Relaxed structures: P63/mmc NiSb(10-10) on Fm-3m Pb(111)

5 cells of NiSb(10-10) on 9 of Pb(111), with [2-423] along [2-31]; the film is strained by −0.1% and −3.8% in the plane and +1.9% along its normal. The learned potential PET-MAD placed the film on the substrate, for up to three pairs of terminations. DFT then relaxed up to 6 Å on each side of the interface, with the rest of the substrate held and the rest of the film rigid, and the same atoms of each slab alone.

The interface (40 Ni, 45 Pb and 40 Sb atoms), relaxed in r2SCAN+rVV10:
125
Lattice="-1.7545 9.1168 0 -10.5272 0 0 0 0 40.32" pbc="T T F"
Pb -10.516 2.028 6.844
Pb -7.007 2.028 6.844
Pb -3.498 2.028 6.844
Pb -8.761 5.067 6.844
Pb -5.252 5.067 6.844
Pb -1.743 5.067 6.844
Pb -10.516 8.106 6.844
Pb -7.007 8.106 6.844
Pb -3.498 8.106 6.844
Pb -10.526 0.002 9.6
Pb -7.017 0.002 9.6
Pb -3.508 0.002 9.6
Pb -8.771 3.041 9.6
Pb -5.262 3.041 9.6
Pb -1.753 3.041 9.6
Pb -10.526 6.08 9.6
Pb -7.017 6.08 9.6
Pb -3.508 6.08 9.6
Pb -8.773 1.013 12.524
Pb -5.264 1.013 12.524
Pb -1.754 1.013 12.524
Pb -10.527 4.052 12.524
Pb -7.018 4.052 12.524
Pb -3.509 4.052 12.524
Pb -8.773 7.091 12.524
Pb -5.264 7.091 12.524
Pb -1.754 7.091 12.524
Pb -10.565 8.063 15.202
Pb -7.086 2.039 15.295
Pb -3.454 1.988 15.348
Pb -5.304 5.12 15.277
Pb -6.928 8.042 15.324
Pb -3.494 8.303 15.306
Pb -1.751 4.906 15.374
Pb -10.444 2.108 15.501
Pb -8.734 5.117 15.484
Pb -5.27 2.991 17.916
Pb -3.603 6.368 17.988
Pb -8.711 8.79 17.987
Pb -10.698 6.088 18.146
Pb -12.159 9.099 18.141
Pb -3.658 0.214 19.574
Pb -8.227 2.364 19.579
Pb -2.312 3.642 19.596
Pb -6.888 5.775 19.567
Sb -0.678 1.117 20.942
Sb -9.87 4.88 20.935
Sb -5.265 2.994 21.002
Sb -3.813 6.624 21.004
Sb -8.466 8.488 21.003
Ni -4.833 0.698 22.101
Ni -7.12 1.654 22.115
Ni -9.397 2.571 22.084
Ni -1.138 3.424 22.091
Ni -3.415 4.343 22.118
Ni -5.701 5.296 22.088
Ni -8 6.193 22.105
Ni -4.291 8.916 22.113
Ni -10.269 7.102 22.167
Ni -2.02 8.013 22.177
Sb -8.955 0.277 23.208
Sb -2.984 2.069 23.231
Sb -7.554 3.929 23.227
Sb -1.578 5.719 23.211
Sb -6.145 7.552 23.216
Sb -10.53 2.998 24.347
Sb -5.971 1.183 24.354
Sb -4.566 4.816 24.353
Sb -9.114 6.648 24.371
Sb -3.175 8.467 24.375
Ni -10.102 0.716 25.515
Ni -1.836 1.637 25.534
Ni -4.133 2.54 25.532
Ni -6.404 3.459 25.527
Ni -8.699 4.364 25.533
Ni -10.961 5.281 25.512
Ni -2.729 6.185 25.525
Ni -5.004 7.096 25.53
Ni -7.287 8.02 25.527
Ni -9.562 8.93 25.521
Sb -3.689 0.265 26.68
Sb -8.251 2.088 26.68
Sb -2.286 3.911 26.68
Sb -6.848 5.735 26.68
Sb -11.409 7.558 26.68
Sb -0.707 1.175 27.807
Sb -5.269 2.999 27.807
Sb -9.831 4.822 27.807
Sb -3.865 6.645 27.807
Sb -8.427 8.469 27.807
Ni -4.835 0.722 28.958
Ni -7.108 1.629 28.957
Ni -9.397 2.545 28.958
Ni -1.142 3.453 28.957
Ni -3.431 4.369 28.958
Ni -5.704 5.276 28.957
Ni -7.993 6.192 28.958
Ni -10.266 7.099 28.957
Ni -2.028 8.015 28.958
Ni -4.3 8.923 28.957
Sb -8.953 0.264 30.072
Sb -2.988 2.087 30.072
Sb -7.549 3.911 30.072
Sb -1.584 5.734 30.072
Sb -6.146 7.557 30.072
Sb -5.971 1.175 31.321
Sb -10.533 2.998 31.321
Sb -4.567 4.822 31.321
Sb -9.129 6.645 31.321
Sb -3.164 8.469 31.321
Ni -10.075 0.72 32.299
Ni -1.867 1.631 32.297
Ni -4.109 2.543 32.299
Ni -6.429 3.455 32.297
Ni -8.671 4.366 32.299
Ni -10.991 5.278 32.297
Ni -2.706 6.19 32.299
Ni -5.025 7.102 32.297
Ni -7.268 8.013 32.299
Ni -9.587 8.925 32.297
Sb -3.689 0.264 33.485
Sb -8.251 2.088 33.485
Sb -2.285 3.911 33.485
Sb -6.847 5.734 33.485
Sb -11.409 7.558 33.485

The strained slab of P63/mmc NiSb(10-10) alone (40 Ni and 40 Sb atoms), relaxed in r2SCAN+rVV10:
80
Lattice="-1.7545 9.1168 0 -10.5272 0 0 0 0 25.6" pbc="T T F"
Sb -0.704 1.179 6.574
Sb -5.266 3.003 6.574
Sb -9.827 4.826 6.574
Sb -3.861 6.649 6.574
Sb -8.424 8.473 6.574
Ni -4.849 0.729 7.741
Ni -7.086 1.63 7.74
Ni -9.411 2.552 7.74
Ni -1.12 3.453 7.74
Ni -3.445 4.375 7.74
Ni -5.682 5.277 7.74
Ni -8.007 6.199 7.74
Ni -10.244 7.1 7.74
Ni -2.042 8.022 7.74
Ni -4.279 8.923 7.74
Sb -8.95 0.268 8.719
Sb -2.984 2.091 8.72
Sb -7.546 3.914 8.719
Sb -1.581 5.738 8.719
Sb -6.143 7.561 8.719
Sb -5.968 1.18 9.965
Sb -10.529 3.003 9.965
Sb -4.564 4.826 9.965
Sb -9.126 6.65 9.965
Sb -3.16 8.473 9.965
Ni -10.09 0.723 11.088
Ni -1.846 1.637 11.086
Ni -4.124 2.546 11.088
Ni -6.408 3.46 11.087
Ni -8.686 4.37 11.088
Ni -10.97 5.284 11.086
Ni -2.72 6.193 11.088
Ni -5.004 7.107 11.087
Ni -7.282 8.016 11.088
Ni -9.566 8.93 11.087
Sb -3.687 0.268 12.236
Sb -8.249 2.091 12.236
Sb -2.283 3.915 12.236
Sb -6.845 5.738 12.236
Sb -11.407 7.562 12.236
Sb -0.704 1.179 13.363
Sb -5.266 3.002 13.363
Sb -9.828 4.826 13.363
Sb -3.863 6.649 13.363
Sb -8.425 8.472 13.363
Ni -4.832 0.726 14.514
Ni -7.105 1.633 14.513
Ni -9.394 2.549 14.514
Ni -1.139 3.456 14.513
Ni -3.429 4.372 14.514
Ni -5.701 5.279 14.513
Ni -7.99 6.196 14.514
Ni -10.263 7.103 14.513
Ni -2.025 8.019 14.514
Ni -4.298 8.926 14.513
Sb -8.95 0.268 15.628
Sb -2.985 2.091 15.628
Sb -7.547 3.914 15.628
Sb -1.581 5.738 15.628
Sb -6.143 7.561 15.628
Sb -5.968 1.179 16.877
Sb -10.53 3.002 16.877
Sb -4.565 4.825 16.877
Sb -9.127 6.649 16.877
Sb -3.161 8.472 16.877
Ni -10.072 0.723 17.855
Ni -1.864 1.635 17.853
Ni -4.107 2.546 17.855
Ni -6.426 3.458 17.853
Ni -8.669 4.37 17.855
Ni -10.988 5.282 17.853
Ni -2.703 6.193 17.855
Ni -5.023 7.105 17.853
Ni -7.265 8.017 17.855
Ni -9.584 8.929 17.853
Sb -3.686 0.268 19.041
Sb -8.248 2.091 19.041
Sb -2.283 3.915 19.041
Sb -6.845 5.738 19.041
Sb -11.406 7.561 19.041
